Relaxed surfaces of CuMg2Ga4 (P4/mmm)

Miller indices refer to the conventional cell with roughly a = 2.9 Å, c = 14.1 Å. A slab's termination, or an adsorbate's site, needn't be the most stable one. Unless it was free, the lattice is the bulk crystal's, which may come from another functional.

A (103) slab (5 Cu, 20 Ga and 10 Mg atoms), relaxed in r2SCAN with the first 11 atoms held:
35
Lattice="2.9277 0 0 0 16.4692 0 0 0 25.558" pbc="T T F"
Mg 0 7.096 10.807
Ga 1.464 4.606 10.968
Ga 1.464 0.933 12.113
Mg 0 14.913 12.274
Ga 1.464 12.358 12.394
Cu 0 10.224 12.779
Ga 1.464 8.089 13.164
Mg 0 5.534 13.284
Ga 1.464 3.045 13.445
Ga 1.464 15.841 14.59
Mg 0 13.352 14.751
Mg 0 1.4 7.239
Ga 1.464 15.29 7.429
Ga 1.464 3.823 7.526
Cu 0 13.253 8.005
Ga 1.464 11.199 8.076
Mg 0 8.741 8.19
Ga 1.464 6.18 8.466
Ga 1.464 2.362 9.784
Mg 0 16.381 9.794
Ga 1.464 13.866 10.005
Cu 0 11.726 10.328
Ga 1.464 9.64 10.639
Ga 1.464 10.808 14.919
Cu 0 8.721 15.23
Ga 1.464 6.581 15.553
Ga 1.464 1.616 15.774
Mg 0 4.066 15.764
Ga 1.464 14.267 17.092
Mg 0 11.707 17.368
Ga 1.464 9.248 17.482
Cu 0 7.194 17.553
Ga 1.464 0.155 18.032
Ga 1.464 5.158 18.129
Mg 0 2.578 18.319

A (110) slab (5 Cu, 20 Ga and 10 Mg atoms), relaxed in r2SCAN:
35
Lattice="4.1404 0 0 0 13.9316 0 0 0 22.6009" pbc="T T F"
Mg 2.07 3.412 6.926
Mg 2.07 10.519 6.926
Ga 0 1.37 7.012
Ga 0 12.562 7.012
Ga 0 5.695 7.298
Ga 0 8.237 7.298
Cu 2.07 0 7.389
Ga 2.07 5.675 9.11
Ga 2.07 8.257 9.11
Mg 0 3.616 9.169
Mg 0 10.315 9.169
Cu 0 0 9.311
Ga 2.07 1.63 9.291
Ga 2.07 12.302 9.291
Cu 2.07 0 11.3
Ga 0 1.623 11.3
Mg 2.07 3.753 11.3
Ga 0 5.708 11.3
Ga 0 8.223 11.3
Mg 2.07 10.178 11.3
Ga 0 12.309 11.3
Cu 0 0 13.29
Ga 2.07 1.63 13.31
Ga 2.07 12.302 13.31
Mg 0 3.616 13.432
Mg 0 10.315 13.432
Ga 2.07 5.675 13.491
Ga 2.07 8.257 13.491
Cu 2.07 0 15.212
Ga 0 5.695 15.302
Ga 0 8.237 15.302
Ga 0 1.37 15.589
Ga 0 12.562 15.589
Mg 2.07 3.412 15.674
Mg 2.07 10.519 15.674

A (111) slab (12 Cu, 48 Ga and 24 Mg atoms), relaxed in r2SCAN with the first 30 atoms held:
84
Lattice="8.2809 0 0 2.0702 14.0846 0 0 0 26.6064" pbc="T T F"
Mg 4.14 9.514 11.255
Mg 8.281 9.514 11.255
Ga 2.07 11.589 11.564
Ga 6.211 11.589 11.564
Cu 4.14 13.172 11.799
Cu 8.281 13.172 11.799
Ga 4.14 0.67 12.034
Ga 8.281 0.67 12.034
Mg 2.07 2.745 12.342
Mg 6.211 2.745 12.342
Ga 4.14 4.743 12.639
Ga 8.281 4.743 12.639
Ga 4.14 7.212 13.006
Ga 8.281 7.212 13.006
Mg 2.07 9.21 13.303
Mg 6.211 9.21 13.303
Ga 4.14 11.284 13.611
Ga 8.281 11.284 13.611
Cu 2.07 12.867 13.847
Cu 6.211 12.867 13.847
Ga 2.07 0.366 14.082
Ga 6.211 0.366 14.082
Mg 4.14 2.44 14.39
Mg 8.281 2.44 14.39
Ga 2.07 4.438 14.687
Ga 6.211 4.438 14.687
Ga 2.07 6.908 15.054
Ga 6.211 6.908 15.054
Mg 4.14 8.906 15.351
Mg 8.281 8.906 15.351
Mg 8.315 10.769 7.143
Ga 2.241 12.403 7.447
Ga 6.108 12.349 7.495
Ga 4.272 0.903 7.726
Ga 8.232 1.107 7.821
Mg 2.266 2.817 7.837
Mg 6.065 3.025 7.908
Cu 8.354 13.582 8.018
Cu 4.156 13.867 8.007
Ga 4.034 5.011 8.262
Ga 8.293 8.291 8.639
Mg 2.381 9.768 8.827
Mg 5.94 9.774 8.845
Ga 4.144 7.363 9.205
Ga 8.28 5.867 9.388
Ga 4.15 11.842 9.487
Ga 8.292 11.819 9.701
Cu 2.105 13.479 9.866
Cu 6.195 13.467 9.89
Ga 6.251 0.992 10.033
Ga 2.028 1.039 10.12
Mg 8.292 3.139 10.12
Mg 4.135 2.894 10.217
Ga 5.916 5.037 10.366
Ga 2.339 5.062 10.459
Ga 1.958 7.59 10.779
Ga 6.311 7.565 10.79
Ga 2.091 10.937 15.631
Ga 6.198 10.91 15.588
Cu 4.153 12.593 15.813
Cu 8.277 12.515 15.863
Ga 4.173 0.089 16.141
Ga 8.251 0.117 16.061
Mg 2.112 2.02 16.515
Mg 6.178 2.058 16.504
Ga 8.275 6.353 16.576
Ga 4.131 4.119 16.699
Ga 4.132 6.692 16.983
Ga 8.322 3.895 17.122
Cu 6.242 12.218 17.679
Cu 2.018 12.362 17.692
Mg 2.441 8.949 17.785
Mg 5.831 9.033 17.816
Ga 8.31 10.757 17.898
Ga 4.089 11.099 18.015
Ga 4.191 13.689 18.237
Ga 8.225 13.589 18.307
Ga 2.012 6.171 18.446
Ga 6.237 6.246 18.438
Mg 8.254 1.449 18.691
Mg 4.173 1.607 18.807
Ga 2.231 3.665 18.817
Ga 6.082 3.726 18.772
Mg 8.279 8.007 19.018

A (104) slab (5 Cu, 20 Ga and 10 Mg atoms), relaxed in r2SCAN with the first 7 atoms held:
35
Lattice="2.9277 0 0 0 18.1999 0 0 0 23.9191" pbc="T T F"
Ga 1.464 1.578 11.642
Mg 0 4.066 11.821
Ga 1.464 10.947 11.869
Cu 0 8.78 11.96
Ga 1.464 6.613 12.05
Mg 0 13.495 12.098
Ga 1.464 15.983 12.277
Mg 0 8.224 7.215
Ga 1.464 5.683 7.282
Ga 1.464 14.725 7.299
Ga 1.464 10.64 7.356
Mg 0 17.254 7.465
Cu 0 12.66 7.606
Ga 1.464 1.398 8.08
Ga 1.464 3.678 9.193
Mg 0 6.199 9.673
Cu 0 10.771 9.668
Ga 1.464 12.884 9.691
Ga 1.464 8.707 9.774
Mg 0 15.376 9.83
Ga 1.464 17.792 10.09
Ga 1.464 17.969 13.829
Mg 0 2.185 14.089
Ga 1.464 8.854 14.145
Ga 1.464 4.677 14.228
Mg 0 11.362 14.247
Cu 0 6.79 14.252
Ga 1.464 13.883 14.726
Ga 1.464 16.163 15.84
Cu 0 4.901 16.314
Mg 0 0.307 16.455
Ga 1.464 2.836 16.62
Ga 1.464 6.921 16.563
Ga 1.464 11.878 16.637
Mg 0 9.337 16.704

A (214) slab (9 Cu, 36 Ga and 18 Mg atoms), relaxed in r2SCAN with the first 21 atoms held:
63
Lattice="6.5466 0 0 2.6186 14.8835 0 0 0 24.4718" pbc="T T F"
Ga 7.201 9.268 10.837
Mg 5.237 7.147 10.935
Ga 5.892 1.497 10.961
Cu 1.309 3.225 11.01
Ga 3.273 4.953 11.06
Mg 6.547 14.187 11.086
Ga 4.583 12.066 11.184
Ga 4.583 9.729 12.062
Ga 3.273 1.957 12.186
Cu 5.237 3.686 12.236
Mg 2.619 7.608 12.16
Ga 7.201 5.414 12.286
Mg 3.928 14.648 12.311
Ga 8.511 12.526 12.409
Ga 1.964 10.19 13.288
Ga 0.655 2.418 13.412
Mg 6.547 8.068 13.386
Mg 5.237 0.225 13.537
Cu 2.619 4.147 13.461
Ga 4.583 5.875 13.511
Ga 5.892 12.987 13.635
Ga 0.656 0.388 7.266
Mg 6.607 5.193 7.267
Mg 8.276 12.723 7.276
Ga 4.586 3.318 7.4
Ga 6.001 10.994 7.469
Cu 2.678 1.734 7.758
Ga 5.91 8.228 8.112
Mg 5.386 13.685 8.084
Mg 3.996 6.156 8.228
Ga 8.131 9.783 8.197
Ga 4.864 0.712 8.33
Cu 6.752 2.524 8.585
Ga 2.172 4.069 8.58
Ga 3.767 11.261 8.72
Ga 3.531 8.768 9.54
Mg 1.357 6.741 9.562
Mg 2.682 13.693 9.841
Ga 1.859 1.002 9.92
Cu 3.948 2.761 9.91
Ga 5.867 4.523 9.913
Ga 7.059 11.702 10.036
Ga 6.034 10.553 14.436
Ga 4.607 2.849 14.559
Cu 6.526 4.61 14.562
Ga 2.069 6.37 14.551
Mg 3.865 8.562 14.63
Mg 2.571 0.631 14.91
Ga 3.015 13.487 14.932
Ga 2.78 10.994 15.752
Ga 1.756 3.303 15.892
Cu 3.722 4.848 15.887
Ga 5.61 6.66 16.142
Mg 6.479 1.215 16.243
Ga 4.962 12.472 16.274
Mg 7.707 8.57 16.387
Ga 7.184 14.027 16.36
Cu 1.25 5.637 16.714
Ga 7.092 11.262 17.003
Ga 5.888 4.054 17.072
Mg 3.867 2.178 17.205
Ga 3.272 6.984 17.206
Mg 4.818 9.532 17.196
